Relaxed structures from a DFT study of these cases:
- MoCl5 adsorbed on a full inhibitor layer of benzotriazole (bound by benzotriazole + OH* → C6H4N3* + H2O; 3.6 per nm²) on amorphous Al2O3 with 7.2 OH per nm²
- the reaction [C6H4N3]* + MoCl5 → Cl* + [C6H4N3]MoCl4 at a full inhibitor layer of benzotriazole (bound by benzotriazole + OH* → C6H4N3* + H2O; 3.6 per nm²) on amorphous Al2O3 with 7.2 OH per nm²
- the reaction MoCl5 → MoCl4* + Cl* at a full inhibitor layer of benzotriazole (bound by benzotriazole + OH* → C6H4N3* + H2O; 3.6 per nm²) on amorphous Al2O3 with 7.2 OH per nm²
- the reaction O-H* + MoCl5 → O-MoCl4* + HCl at a full inhibitor layer of benzotriazole (bound by benzotriazole + OH* → C6H4N3* + H2O; 3.6 per nm²) on amorphous Al2O3 with 7.2 OH per nm²
- MoCl5 adsorbed on a full inhibitor layer of benzotriazole (bound by benzotriazole + OH* → C6H4N3* + H2O; 3.6 per nm²), less one molecule per cell, on amorphous Al2O3 with 7.2 OH per nm²
- the reaction MoCl5 → MoCl4* + Cl* at a full inhibitor layer of benzotriazole (bound by benzotriazole + OH* → C6H4N3* + H2O; 3.6 per nm²), less one molecule per cell, on amorphous Al2O3 with 7.2 OH per nm²
- the reaction O-H* + MoCl5 → O-MoCl4* + HCl at a full inhibitor layer of benzotriazole (bound by benzotriazole + OH* → C6H4N3* + H2O; 3.6 per nm²), less one molecule per cell, on amorphous Al2O3 with 7.2 OH per nm²
- the reaction [C6H4N3]* + MoCl5 → Cl* + [C6H4N3]MoCl4 at a full inhibitor layer of benzotriazole (bound by benzotriazole + OH* → C6H4N3* + H2O; 3.6 per nm²), less one molecule per cell, on amorphous Al2O3 with 7.2 OH per nm²

They can include metastable forms and reference structures, such as a clean host or a free molecule. Learned potentials proposed many of the starting structures, and made any amorphous part.

A molecule (C6Cl4H4MoN3, net moment 1 μB), relaxed in r2SCAN+rVV10:
18
C6Cl4H4MoN3
C 0.646 -1.137 2.041
C 2.016 -0.949 1.818
C 2.472 -0.265 0.702
C 1.51 0.208 -0.179
N 1.667 0.944 -1.345
N 0.547 1.232 -1.837
N -0.49 0.644 -1.018
C 0.14 0.005 0.032
C -0.319 -0.664 1.162
H 0.326 -1.666 2.931
H 2.726 -1.337 2.536
H 3.524 -0.094 0.518
H -1.372 -0.81 1.353
Mo -2.324 0.764 -1.644
Cl -2.716 -1.403 -0.907
Cl -2.006 2.907 -2.403
Cl -2.695 0.056 -3.748
Cl -3.653 1.564 -0.012

A molecule (C6Cl4H4MoN3, net moment 1 μB), relaxed in r2SCAN+rVV10:
18
C6Cl4H4MoN3
C 0.229 -0.267 2.902
C 1.138 -1.079 2.188
C 1.288 -0.986 0.82
C 0.481 -0.047 0.176
N 0.382 0.343 -1.116
N -0.596 1.28 -1.152
N -1.137 1.538 -0.01
C -0.446 0.762 0.886
C -0.57 0.665 2.273
H 0.16 -0.388 3.975
H 1.734 -1.797 2.737
H 1.985 -1.606 0.273
H -1.269 1.287 2.815
Mo -0.573 0.237 -2.967
Cl 0.496 -1.557 -3.825
Cl -2.225 1.185 -4.142
Cl 0.989 1.658 -3.894
Cl -2.066 -1.229 -1.939

A slab (Al36C18Cl5H23MoN9O58, net moment 1 μB), relaxed in r2SCAN+rVV10 with the first 52 atoms held:
150
Lattice="10.3634 0 0 -0.0736 10.699 0 0 0 30" pbc="T T F"
H 0.559 4.656 6
H 9.607 0.713 6.199
H 5.632 10.403 6.731
O 0.467 5.129 6.829
O 9.748 10.666 6.761
H 9.216 6.821 7.071
O 5.081 10.394 7.52
H 5.85 3.325 7.611
H 1.074 0.032 7.696
O 8.667 6.339 7.703
O 9.895 2.857 7.856
O 7.309 9.059 7.923
O 7.394 1.112 8.008
O 5.21 2.731 8.013
O 2.407 3.369 8.13
Al 9.449 4.684 8.081
Al 1.776 5.05 8.104
O 2.843 6.349 8.106
Al 8.641 10.293 8.097
O 1.708 0.529 8.281
Al 1.059 2.227 8.485
Al 5.694 1.061 8.626
O 7.882 4.029 8.639
O 9.609 8.793 8.656
Al 8.473 2.212 8.85
Al 5.698 9.097 8.78
Al 8.071 7.672 8.858
O 3.776 9.044 9.201
Al 3.864 3.176 9.336
O 0.419 4.942 9.326
O 9.387 0.712 9.424
Al 3.141 7.388 9.432
O 4.031 1.361 9.509
O 6.329 7.542 9.528
Al 2.936 10.63 9.5
O 5.972 10.427 9.972
Al 6.879 4.149 10.114
O 0.801 2.328 10.245
O 5.134 4.168 10.174
Al 10.305 8.272 10.16
O 1.593 7.613 10.329
O 9.011 7.104 10.36
O 7.605 2.534 10.503
O 2.728 4.054 10.619
Al 0.226 0.58 10.739
O 4.096 6.629 10.674
Al 0.954 4.024 10.781
O 1.936 10.629 10.955
O 7.274 5.504 11.122
Al 5.875 6.843 11.183
O 9.971 9.604 11.252
Al 4.009 4.947 11.604
Al 8.88 5.934 11.689
Al 5.921 10.154 11.693
O 10.077 4.588 11.952
Al 8.097 1.786 12.072
Al 1.964 7.292 12.096
O 6.346 8.4 12.141
O 9.837 1.348 12.206
O 7.193 0.381 12.454
O 2.46 5.657 12.55
O 5.221 5.961 12.617
O 0.249 7.496 12.717
Al 2.543 10.367 12.706
O 4.435 10.477 12.697
O 4.494 3.585 12.779
Al 10.041 9.2 12.905
O 2.73 8.503 13.133
O 2.315 1.416 13.248
O 7.618 3.066 13.175
O 8.636 5.974 13.503
O 0.873 10.226 13.573
Al 3.509 2.522 13.744
Al 0.436 1.234 13.759
Al 6.012 3.275 13.755
Al 9.743 4.401 13.795
Al 7.003 8.443 13.788
O 8.75 8.761 14.017
O 0.232 2.929 14.312
Al 2.283 5.368 14.269
Al 5.144 6.095 14.319
Al 5.093 0.08 14.418
O 5.028 1.854 14.44
O 0.597 5.573 14.54
Al 9.965 7.074 14.468
O 6.488 9.847 14.736
O 9.215 0.935 14.804
H 1.659 3.321 14.825
O 2.607 3.698 14.764
O 6.496 7.1 14.787
O 6.064 4.667 14.869
O 3.494 6.533 14.882
Al 2.775 8.273 15.024
Al 7.65 5.618 15.099
O 3.57 9.944 15.18
O 8.737 4.2 15.337
O 0.946 8.109 15.291
Al 8.105 10.366 15.421
Al 9.307 2.542 15.659
O 8.867 6.746 15.919
H 0.555 8.7 15.961
H 3.11 10.399 15.967
N 1.285 1.273 16.136
H 8.65 7.597 16.361
N 7.183 0.982 16.527
O 8.934 9.353 16.592
N 5.911 0.974 16.809
N 0.36 1.947 16.848
N 7.788 2.147 16.826
H 0.77 6.15 16.751
N 1.947 0.431 16.888
N 3.028 7.988 17.066
C 5.636 2.196 17.347
C 6.832 2.943 17.371
H 8.769 9.51 17.527
C 1.278 6.243 17.695
N 4.022 8.53 17.741
H 3.508 2.182 17.753
C 4.423 2.76 17.756
C 6.865 4.269 17.825
H 7.787 4.839 17.883
C 2.36 7.108 17.896
C 0.407 1.482 18.126
C 1.437 0.519 18.157
C 4.453 4.073 18.162
C 5.656 4.816 18.196
H 3.537 4.55 18.485
H 5.629 5.843 18.534
H 0.022 4.817 18.652
C 0.858 5.494 18.777
Cl 7.081 8.205 18.756
N 4.038 8.067 18.99
C 3.002 7.178 19.143
H 9.185 2.486 19.23
C 9.994 1.766 19.255
C 1.671 10.531 19.337
H 2.482 9.82 19.387
Cl 5.315 0.157 19.746
C 1.477 5.596 20.034
C 2.557 6.433 20.24
C 0.971 0.11 20.443
C 10.288 1.057 20.401
Mo 5.552 8.703 20.456
H 1.104 5 20.858
H 3.037 6.504 21.204
Cl 5.714 6.495 21.157
H 9.697 1.222 21.293
H 1.098 10.288 21.37
Cl 7.222 9.344 21.894
Cl 3.816 9.016 21.955

A slab (Al36C18Cl5H23MoN9O58, net moment 1 μB), relaxed in r2SCAN+rVV10 with the first 52 atoms held:
150
Lattice="10.3634 0 0 -0.0736 10.699 0 0 0 30" pbc="T T F"
H 0.559 4.656 6
H 9.607 0.713 6.199
H 5.632 10.403 6.731
O 0.467 5.129 6.829
O 9.748 10.666 6.761
H 9.216 6.821 7.071
O 5.081 10.394 7.52
H 5.85 3.325 7.611
H 1.074 0.032 7.696
O 8.667 6.339 7.703
O 9.895 2.857 7.856
O 7.309 9.059 7.923
O 7.394 1.112 8.008
O 5.21 2.731 8.013
O 2.407 3.369 8.13
Al 9.449 4.684 8.081
Al 1.776 5.05 8.104
O 2.843 6.349 8.106
Al 8.641 10.293 8.097
O 1.708 0.529 8.281
Al 1.059 2.227 8.485
Al 5.694 1.061 8.626
O 7.882 4.029 8.639
O 9.609 8.793 8.656
Al 8.473 2.212 8.85
Al 5.698 9.097 8.78
Al 8.071 7.672 8.858
O 3.776 9.044 9.201
Al 3.864 3.176 9.336
O 0.419 4.942 9.326
O 9.387 0.712 9.424
Al 3.141 7.388 9.432
O 4.031 1.361 9.509
O 6.329 7.542 9.528
Al 2.936 10.63 9.5
O 5.972 10.427 9.972
Al 6.879 4.149 10.114
O 0.801 2.328 10.245
O 5.134 4.168 10.174
Al 10.305 8.272 10.16
O 1.593 7.613 10.329
O 9.011 7.104 10.36
O 7.605 2.534 10.503
O 2.728 4.054 10.619
Al 0.226 0.58 10.739
O 4.096 6.629 10.674
Al 0.954 4.024 10.781
O 1.936 10.629 10.955
O 7.274 5.504 11.122
Al 5.875 6.843 11.183
O 9.971 9.604 11.252
Al 4.009 4.947 11.604
Al 8.879 5.937 11.688
Al 5.913 10.139 11.676
O 10.084 4.604 11.94
Al 8.056 1.8 12.075
Al 1.995 7.282 12.113
O 9.785 1.33 12.187
O 6.364 8.415 12.156
O 7.093 0.435 12.496
O 2.486 5.638 12.586
O 5.223 5.968 12.616
O 0.29 7.499 12.712
Al 2.536 10.39 12.694
O 4.418 10.481 12.66
O 4.494 3.577 12.787
Al 10.079 9.191 12.904
O 2.737 8.531 13.148
O 7.61 3.08 13.173
O 2.33 1.428 13.304
O 8.655 6.008 13.488
O 0.876 10.268 13.555
Al 0.4 1.274 13.701
Al 3.535 2.529 13.8
Al 6.019 3.298 13.772
Al 9.781 4.432 13.786
Al 7.056 8.467 13.808
O 8.802 8.737 14.008
Al 5.204 0.098 14.298
O 0.207 2.938 14.253
Al 2.306 5.322 14.319
Al 5.153 6.116 14.321
O 5.072 1.849 14.466
O 0.625 5.593 14.545
Al 9.984 7.094 14.466
O 6.505 7.128 14.784
O 6.578 9.892 14.759
O 9.338 0.929 14.925
O 2.81 3.729 14.915
O 6.079 4.695 14.869
O 3.505 6.544 14.891
Al 2.811 8.27 15.029
Al 7.667 5.65 15.092
O 3.827 9.83 15.226
O 8.765 4.258 15.302
O 0.971 8.14 15.278
Al 8.13 10.435 15.536
H 2.233 3.183 15.584
Al 9.372 2.624 15.651
O 8.885 6.776 15.916
H 0.591 8.682 15.991
H 3.927 10.025 16.182
H 8.671 7.632 16.359
N 1.549 2.069 16.542
N 7.203 1.076 16.582
N 7.808 2.265 16.727
H 0.818 6.083 16.706
O 8.888 9.326 16.656
N 5.979 1.064 17.04
N 0.312 2.328 17.048
N 2.982 8.019 17.082
N 2.167 1.129 17.197
C 6.929 3.077 17.352
C 5.757 2.316 17.536
H 8.781 9.499 17.598
H 7.955 4.975 17.687
C 1.288 6.208 17.668
C 7.027 4.417 17.76
N 3.922 8.618 17.792
C 2.321 7.124 17.898
C 0.151 1.493 18.121
C 4.619 2.898 18.114
C 1.334 0.73 18.203
H 3.725 2.317 18.273
C 5.887 4.976 18.29
C 4.701 4.225 18.462
H 0.06 4.739 18.595
H 5.906 6.012 18.605
C 0.855 5.459 18.744
H 3.842 4.707 18.912
C 9.478 1.309 19.048
H 8.578 1.907 19.042
N 3.91 8.175 19.046
Cl 6.964 8.508 18.965
C 2.907 7.244 19.168
C 1.44 10.459 19.196
H 2.371 9.922 19.284
Cl 5.066 0.3 19.939
C 9.658 0.331 20.005
C 1.416 5.609 20.023
C 0.402 10.26 20.078
C 2.448 6.496 20.259
Mo 5.333 8.837 20.606
H 8.873 0.156 20.731
H 1.035 5.011 20.841
H 0.501 9.52 20.863
H 2.884 6.598 21.239
Cl 5.553 6.612 21.217
Cl 3.511 9.073 22.011
Cl 6.874 9.458 22.188

A slab (Al36C18H23N9O58), relaxed in r2SCAN+rVV10 with the first 52 atoms held:
144
Lattice="10.3634 0 0 -0.0736 10.699 0 0 0 30" pbc="T T F"
H 0.559 4.656 6
H 9.607 0.713 6.199
H 5.632 10.403 6.731
O 0.467 5.129 6.829
O 9.748 10.666 6.761
H 9.216 6.821 7.071
O 5.081 10.394 7.52
H 5.85 3.325 7.611
H 1.074 0.032 7.696
O 8.667 6.339 7.703
O 9.895 2.857 7.856
O 7.309 9.059 7.923
O 7.394 1.112 8.008
O 5.21 2.731 8.013
O 2.407 3.369 8.13
Al 9.449 4.684 8.081
Al 1.776 5.05 8.104
O 2.843 6.349 8.106
Al 8.641 10.293 8.097
O 1.708 0.529 8.281
Al 1.059 2.227 8.485
Al 5.694 1.061 8.626
O 7.882 4.029 8.639
O 9.609 8.793 8.656
Al 8.473 2.212 8.85
Al 5.698 9.097 8.78
Al 8.071 7.672 8.858
O 3.776 9.044 9.201
Al 3.864 3.176 9.336
O 0.419 4.942 9.326
O 9.387 0.712 9.424
Al 3.141 7.388 9.432
O 4.031 1.361 9.509
O 6.329 7.542 9.528
Al 2.936 10.63 9.5
O 5.972 10.427 9.972
Al 6.879 4.149 10.114
O 0.801 2.328 10.245
O 5.134 4.168 10.174
Al 10.305 8.272 10.16
O 1.593 7.613 10.329
O 9.011 7.104 10.36
O 7.605 2.534 10.503
O 2.728 4.054 10.619
Al 0.226 0.58 10.739
O 4.096 6.629 10.674
Al 0.954 4.024 10.781
O 1.936 10.629 10.955
O 7.274 5.504 11.122
Al 5.875 6.843 11.183
O 9.971 9.604 11.252
Al 4.009 4.947 11.604
Al 8.879 5.938 11.692
Al 5.931 10.145 11.67
O 10.071 4.586 11.948
Al 8.087 1.793 12.082
Al 1.961 7.28 12.083
O 9.819 1.326 12.227
O 6.354 8.41 12.158
O 7.137 0.415 12.483
O 2.452 5.647 12.544
O 5.227 5.957 12.615
O 4.427 10.505 12.594
O 0.254 7.485 12.711
Al 2.54 10.373 12.71
O 4.494 3.587 12.793
Al 10.038 9.19 12.907
O 2.736 8.502 13.086
O 2.308 1.427 13.249
O 7.618 3.08 13.184
O 8.631 5.968 13.503
O 0.865 10.221 13.579
Al 0.429 1.22 13.794
Al 3.503 2.53 13.756
Al 6.013 3.295 13.771
Al 9.725 4.403 13.79
Al 7.018 8.476 13.814
O 8.767 8.714 14.017
Al 5.102 0.113 14.27
O 0.194 2.921 14.305
Al 2.271 5.377 14.269
Al 5.145 6.108 14.317
O 5.034 1.867 14.473
O 0.585 5.564 14.549
Al 9.963 7.075 14.472
H 1.635 3.331 14.81
O 2.585 3.7 14.769
O 6.495 7.119 14.787
O 6.463 9.897 14.752
O 9.155 0.932 14.889
O 6.062 4.682 14.894
O 3.494 6.53 14.85
Al 2.807 8.302 14.961
O 3.538 10.035 14.978
Al 7.651 5.638 15.099
O 8.728 4.216 15.344
O 0.976 8.091 15.272
Al 7.973 10.461 15.565
Al 9.295 2.568 15.674
H 3.118 10.497 15.786
O 8.867 6.76 15.936
N 1.248 1.261 16.032
H 0.661 8.629 16.012
H 8.605 7.626 16.332
N 2.094 0.568 16.745
N 7.148 1.096 16.721
O 8.622 9.303 16.709
N 0.421 1.985 16.807
N 7.833 2.247 16.925
N 3.187 8.208 16.885
N 5.92 1.144 17.155
H 0.833 6.48 17.189
N 4.341 8.756 17.345
C 6.974 3.092 17.541
H 8.366 9.418 17.627
C 5.756 2.392 17.673
H 8.056 4.954 17.876
C 2.641 7.48 17.906
C 7.11 4.428 17.95
C 1.503 6.668 18.018
C 1.823 0.813 18.06
C 0.741 1.719 18.099
C 4.614 3.03 18.177
H 3.673 2.506 18.263
C 5.972 5.041 18.433
C 4.738 4.353 18.532
N 4.553 8.447 18.592
H 6.009 6.082 18.736
H 3.875 4.888 18.905
C 3.51 7.661 19.002
C 2.426 0.34 19.231
H 3.203 10.369 19.194
C 0.208 2.169 19.312
H 9.734 2.854 19.346
C 1.26 6.097 19.255
H 0.391 5.461 19.377
C 3.241 7.092 20.251
C 1.893 0.79 20.42
C 2.105 6.314 20.362
C 0.801 1.686 20.46
H 3.909 7.252 21.088
H 1.861 5.849 21.309
H 2.324 0.451 21.354
H 0.421 2.002 21.424

A slab (Al36C18Cl5H23MoN9O58, net moment 1 μB), relaxed in r2SCAN+rVV10 with the first 52 atoms held:
150
Lattice="10.3634 0 0 -0.0736 10.699 0 0 0 30" pbc="T T F"
H 0.559 4.656 6
H 9.607 0.713 6.199
H 5.632 10.403 6.731
O 0.467 5.129 6.829
O 9.748 10.666 6.761
H 9.216 6.821 7.071
O 5.081 10.394 7.52
H 5.85 3.325 7.611
H 1.074 0.032 7.696
O 8.667 6.339 7.703
O 9.895 2.857 7.856
O 7.309 9.059 7.923
O 7.394 1.112 8.008
O 5.21 2.731 8.013
O 2.407 3.369 8.13
Al 9.449 4.684 8.081
Al 1.776 5.05 8.104
O 2.843 6.349 8.106
Al 8.641 10.293 8.097
O 1.708 0.529 8.281
Al 1.059 2.227 8.485
Al 5.694 1.061 8.626
O 7.882 4.029 8.639
O 9.609 8.793 8.656
Al 8.473 2.212 8.85
Al 5.698 9.097 8.78
Al 8.071 7.672 8.858
O 3.776 9.044 9.201
Al 3.864 3.176 9.336
O 0.419 4.942 9.326
O 9.387 0.712 9.424
Al 3.141 7.388 9.432
O 4.031 1.361 9.509
O 6.329 7.542 9.528
Al 2.936 10.63 9.5
O 5.972 10.427 9.972
Al 6.879 4.149 10.114
O 0.801 2.328 10.245
O 5.134 4.168 10.174
Al 10.305 8.272 10.16
O 1.593 7.613 10.329
O 9.011 7.104 10.36
O 7.605 2.534 10.503
O 2.728 4.054 10.619
Al 0.226 0.58 10.739
O 4.096 6.629 10.674
Al 0.954 4.024 10.781
O 1.936 10.629 10.955
O 7.274 5.504 11.122
Al 5.875 6.843 11.183
O 9.971 9.604 11.252
Al 4.009 4.947 11.604
Al 5.891 10.128 11.638
Al 8.883 5.931 11.689
O 10.085 4.597 11.955
Al 8.012 1.812 12.098
Al 2 7.289 12.103
O 9.737 1.314 12.187
O 6.398 8.444 12.161
O 4.409 10.553 12.501
O 6.923 0.509 12.597
O 2.488 5.661 12.586
O 5.236 5.976 12.614
O 0.288 7.509 12.739
Al 2.571 10.443 12.699
O 4.516 3.563 12.756
Al 10.12 9.202 12.915
O 2.746 8.575 13.055
O 7.603 3.104 13.182
O 2.32 1.487 13.303
O 8.678 6.041 13.491
O 0.888 10.302 13.569
Al 0.406 1.307 13.681
Al 6.004 3.343 13.773
Al 9.795 4.437 13.819
Al 7.058 8.5 13.828
Al 3.519 2.603 13.861
Al 5.393 0.219 14.055
O 8.815 8.871 14.076
O 0.163 2.929 14.31
Al 2.349 5.331 14.341
Al 5.142 6.141 14.319
O 5.11 1.899 14.496
Al 10.085 7.068 14.514
O 0.645 5.554 14.577
O 6.513 7.149 14.758
O 6.645 9.928 14.818
O 9.296 0.954 14.896
O 2.853 3.798 14.917
O 6.08 4.735 14.881
O 3.526 6.623 14.861
Al 2.904 8.374 14.919
O 3.896 9.992 14.907
Al 7.665 5.682 15.032
O 1.08 8.094 15.235
O 8.683 4.248 15.315
Al 8.343 10.259 15.453
Al 9.226 2.611 15.63
H 1.867 3.019 15.92
O 8.876 6.808 15.86
H 4.009 10.162 15.898
H 0.753 8.598 16.009
N 7.575 2.056 16.725
N 1.454 2.486 16.75
H 9.13 6.632 16.787
N 7.475 0.75 16.851
N 3.195 8.473 16.874
N 0.154 2.573 17.114
Cl 9.589 9.521 17.089
H 1.673 6.016 17.207
H 6.844 4.79 17.398
N 3.941 9.491 17.357
N 2.245 1.938 17.617
C 6.682 2.634 17.593
N 6.591 0.455 17.779
C 6.348 3.962 17.873
C 2.95 7.634 17.921
C 2.219 6.446 18.039
H 6.306 10.182 18.029
C 6.058 1.586 18.301
C 0.126 2.039 18.368
O 7.045 8.08 18.367
N 4.206 9.364 18.621
C 1.444 1.605 18.658
C 5.388 4.171 18.835
Cl 8.998 5.762 18.785
C 3.606 8.205 19.034
H 5.089 5.183 19.073
H 8.48 2.312 19.164
C 5.145 1.795 19.33
C 9.467 1.905 19.317
C 2.182 5.863 19.29
H 1.598 4.96 19.432
C 4.811 3.108 19.566
Mo 7.843 7.672 19.783
C 1.754 0.952 19.861
H 4.748 0.957 19.88
H 2.743 0.56 20.042
H 4.09 3.346 20.339
C 3.57 7.597 20.293
Cl 9.959 8.429 20.291
C 2.851 6.424 20.398
C 9.796 1.291 20.502
C 0.734 0.802 20.765
Cl 6.972 9.469 21.047
H 4.093 8.031 21.136
Cl 6.753 6.197 21.163
H 9.03 1.162 21.256
H 2.784 5.925 21.357
H 0.917 0.293 21.702

A slab (Al36C18H23N9O58), relaxed in r2SCAN+rVV10 with the first 52 atoms held:
144
Lattice="10.3634 0 0 -0.0736 10.699 0 0 0 30" pbc="T T F"
H 0.559 4.656 6
H 9.607 0.713 6.199
H 5.632 10.403 6.731
O 0.467 5.129 6.829
O 9.748 10.666 6.761
H 9.216 6.821 7.071
O 5.081 10.394 7.52
H 5.85 3.325 7.611
H 1.074 0.032 7.696
O 8.667 6.339 7.703
O 9.895 2.857 7.856
O 7.309 9.059 7.923
O 7.394 1.112 8.008
O 5.21 2.731 8.013
O 2.407 3.369 8.13
Al 9.449 4.684 8.081
Al 1.776 5.05 8.104
O 2.843 6.349 8.106
Al 8.641 10.293 8.097
O 1.708 0.529 8.281
Al 1.059 2.227 8.485
Al 5.694 1.061 8.626
O 7.882 4.029 8.639
O 9.609 8.793 8.656
Al 8.473 2.212 8.85
Al 5.698 9.097 8.78
Al 8.071 7.672 8.858
O 3.776 9.044 9.201
Al 3.864 3.176 9.336
O 0.419 4.942 9.326
O 9.387 0.712 9.424
Al 3.141 7.388 9.432
O 4.031 1.361 9.509
O 6.329 7.542 9.528
Al 2.936 10.63 9.5
O 5.972 10.427 9.972
Al 6.879 4.149 10.114
O 0.801 2.328 10.245
O 5.134 4.168 10.174
Al 10.305 8.272 10.16
O 1.593 7.613 10.329
O 9.011 7.104 10.36
O 7.605 2.534 10.503
O 2.728 4.054 10.619
Al 0.226 0.58 10.739
O 4.096 6.629 10.674
Al 0.954 4.024 10.781
O 1.936 10.629 10.955
O 7.274 5.504 11.122
Al 5.875 6.843 11.183
O 9.971 9.604 11.252
Al 4.009 4.947 11.604
Al 5.903 10.135 11.644
Al 8.884 5.93 11.689
O 10.09 4.595 11.955
Al 8.019 1.816 12.093
Al 1.987 7.292 12.099
O 6.382 8.429 12.138
O 9.744 1.318 12.191
O 4.406 10.535 12.509
O 6.954 0.511 12.564
O 2.492 5.669 12.585
O 5.232 5.98 12.627
O 0.278 7.507 12.735
Al 2.565 10.435 12.706
O 4.507 3.574 12.774
Al 10.088 9.201 12.915
O 2.738 8.558 13.07
O 7.604 3.093 13.201
O 2.316 1.488 13.313
O 8.673 6.016 13.492
O 0.888 10.284 13.55
Al 0.407 1.279 13.683
Al 6.001 3.329 13.792
Al 9.809 4.428 13.815
Al 7.036 8.474 13.797
Al 3.495 2.624 13.872
O 8.775 8.841 14.038
Al 5.292 0.205 14.091
O 0.184 2.91 14.305
Al 2.344 5.369 14.331
Al 5.146 6.135 14.336
O 5.073 1.9 14.505
Al 10.036 7.062 14.496
O 0.644 5.57 14.567
O 6.534 9.89 14.736
O 6.52 7.136 14.777
O 9.339 0.885 14.934
O 2.848 3.839 14.933
O 6.083 4.723 14.907
O 3.522 6.65 14.897
Al 2.854 8.388 14.928
O 3.741 10.062 14.905
Al 7.679 5.663 15.06
O 1.001 8.13 15.243
O 8.741 4.251 15.318
Al 8.161 10.316 15.456
Al 9.276 2.581 15.611
O 8.895 6.772 15.91
H 3.616 10.381 15.852
H 1.89 3.369 16.03
H 0.712 8.539 16.07
H 8.679 7.633 16.353
N 7.303 0.894 16.674
N 7.74 2.164 16.707
O 8.764 9.226 16.704
N 3.03 8.598 16.902
N 1.458 2.997 16.958
N 0.222 2.493 17.092
N 3.131 9.88 17.344
H 2.687 5.741 17.366
N 6.311 0.664 17.488
C 6.977 2.811 17.621
H 8.551 9.448 17.612
H 7.741 4.842 17.785
N 2.213 2.924 18.006
C 2.813 7.824 18.002
C 6.067 1.849 18.114
C 7.005 4.12 18.119
C 2.637 6.446 18.186
C 0.183 2.031 18.375
N 3.005 9.978 18.629
H 8.596 1.107 18.72
C 1.445 2.32 18.945
C 9.564 1.361 19.121
C 5.133 2.169 19.104
C 6.077 4.42 19.093
C 2.797 8.713 19.1
H 4.425 1.419 19.436
H 6.046 5.42 19.508
C 2.421 6.014 19.479
C 5.157 3.461 19.576
H 2.276 4.956 19.655
C 1.749 1.987 20.272
H 4.445 3.776 20.33
C 9.886 1.03 20.417
C 2.585 8.258 20.404
C 2.389 6.904 20.574
H 2.717 2.213 20.697
H 9.15 0.511 21.019
C 0.774 1.344 20.993
H 2.573 8.951 21.237
H 2.21 6.507 21.566
H 0.964 1.057 22.019

A slab (Al36C18H23N9O58), relaxed in r2SCAN+rVV10 with the first 52 atoms held:
144
Lattice="10.3634 0 0 -0.0736 10.699 0 0 0 30" pbc="T T F"
H 0.559 4.656 6
H 9.607 0.713 6.199
H 5.632 10.403 6.731
O 0.467 5.129 6.829
O 9.748 10.666 6.761
H 9.216 6.821 7.071
O 5.081 10.394 7.52
H 5.85 3.325 7.611
H 1.074 0.032 7.696
O 8.667 6.339 7.703
O 9.895 2.857 7.856
O 7.309 9.059 7.923
O 7.394 1.112 8.008
O 5.21 2.731 8.013
O 2.407 3.369 8.13
Al 9.449 4.684 8.081
Al 1.776 5.05 8.104
O 2.843 6.349 8.106
Al 8.641 10.293 8.097
O 1.708 0.529 8.281
Al 1.059 2.227 8.485
Al 5.694 1.061 8.626
O 7.882 4.029 8.639
O 9.609 8.793 8.656
Al 8.473 2.212 8.85
Al 5.698 9.097 8.78
Al 8.071 7.672 8.858
O 3.776 9.044 9.201
Al 3.864 3.176 9.336
O 0.419 4.942 9.326
O 9.387 0.712 9.424
Al 3.141 7.388 9.432
O 4.031 1.361 9.509
O 6.329 7.542 9.528
Al 2.936 10.63 9.5
O 5.972 10.427 9.972
Al 6.879 4.149 10.114
O 0.801 2.328 10.245
O 5.134 4.168 10.174
Al 10.305 8.272 10.16
O 1.593 7.613 10.329
O 9.011 7.104 10.36
O 7.605 2.534 10.503
O 2.728 4.054 10.619
Al 0.226 0.58 10.739
O 4.096 6.629 10.674
Al 0.954 4.024 10.781
O 1.936 10.629 10.955
O 7.274 5.504 11.122
Al 5.875 6.843 11.183
O 9.971 9.604 11.252
Al 4.009 4.947 11.604
Al 8.878 5.936 11.692
Al 5.931 10.147 11.668
O 10.069 4.584 11.942
Al 8.091 1.794 12.082
Al 1.959 7.284 12.083
O 9.821 1.316 12.231
O 6.355 8.413 12.154
O 7.125 0.428 12.488
O 2.459 5.657 12.552
O 5.23 5.957 12.616
O 4.426 10.514 12.59
O 0.256 7.497 12.726
Al 2.544 10.381 12.694
O 4.503 3.586 12.795
Al 10.034 9.2 12.913
O 2.748 8.515 13.066
O 7.627 3.084 13.183
O 2.32 1.425 13.255
O 8.637 5.971 13.501
O 0.883 10.212 13.578
Al 0.439 1.208 13.802
Al 3.51 2.535 13.763
Al 6.022 3.298 13.777
Al 9.722 4.39 13.783
Al 7.018 8.476 13.809
O 8.758 8.758 14.034
Al 5.116 0.12 14.259
O 0.197 2.911 14.297
Al 2.276 5.396 14.281
Al 5.158 6.11 14.32
O 5.041 1.872 14.486
O 0.582 5.53 14.538
Al 9.998 7.063 14.487
O 6.46 9.893 14.747
H 1.642 3.344 14.805
O 2.592 3.71 14.77
O 6.51 7.117 14.782
O 9.174 0.914 14.889
O 6.071 4.684 14.902
O 3.515 6.548 14.858
Al 2.8 8.315 14.919
O 3.585 10.014 15.007
Al 7.668 5.643 15.095
O 8.727 4.205 15.341
O 1.016 8.027 15.274
Al 8.002 10.415 15.539
Al 9.304 2.556 15.662
H 3.139 10.489 15.795
O 8.884 6.758 15.933
N 1.268 1.263 16.025
H 8.628 7.626 16.34
H 0.971 7.927 16.262
N 2.128 0.589 16.738
N 7.169 1.066 16.722
O 8.549 9.258 16.728
N 0.437 1.986 16.797
N 7.853 2.215 16.905
N 3.062 8.205 16.898
N 5.966 1.1 17.231
N 4.214 8.339 17.526
C 7.032 3.048 17.582
N 2.044 7.795 17.659
H 8.383 9.451 17.651
C 5.827 2.342 17.779
H 8.137 4.903 17.866
C 7.201 4.374 18.007
C 1.857 0.84 18.052
C 0.769 1.737 18.089
C 4.728 2.967 18.388
H 3.795 2.441 18.536
C 6.106 4.969 18.594
C 4.885 4.279 18.776
C 3.944 7.994 18.809
H 6.17 5.998 18.923
C 2.571 7.648 18.894
C 2.463 0.379 19.225
H 4.056 4.807 19.235
H 3.24 10.41 19.191
C 0.242 2.198 19.3
H 9.77 2.887 19.332
C 4.761 7.986 19.949
H 5.803 8.277 19.892
C 1.991 7.261 20.11
H 0.942 6.998 20.172
C 1.935 0.833 20.415
C 0.842 1.727 20.45
C 4.179 7.603 21.138
C 2.812 7.241 21.216
H 2.37 0.5 21.349
H 0.47 2.057 21.413
H 4.776 7.579 22.042
H 2.407 6.946 22.176
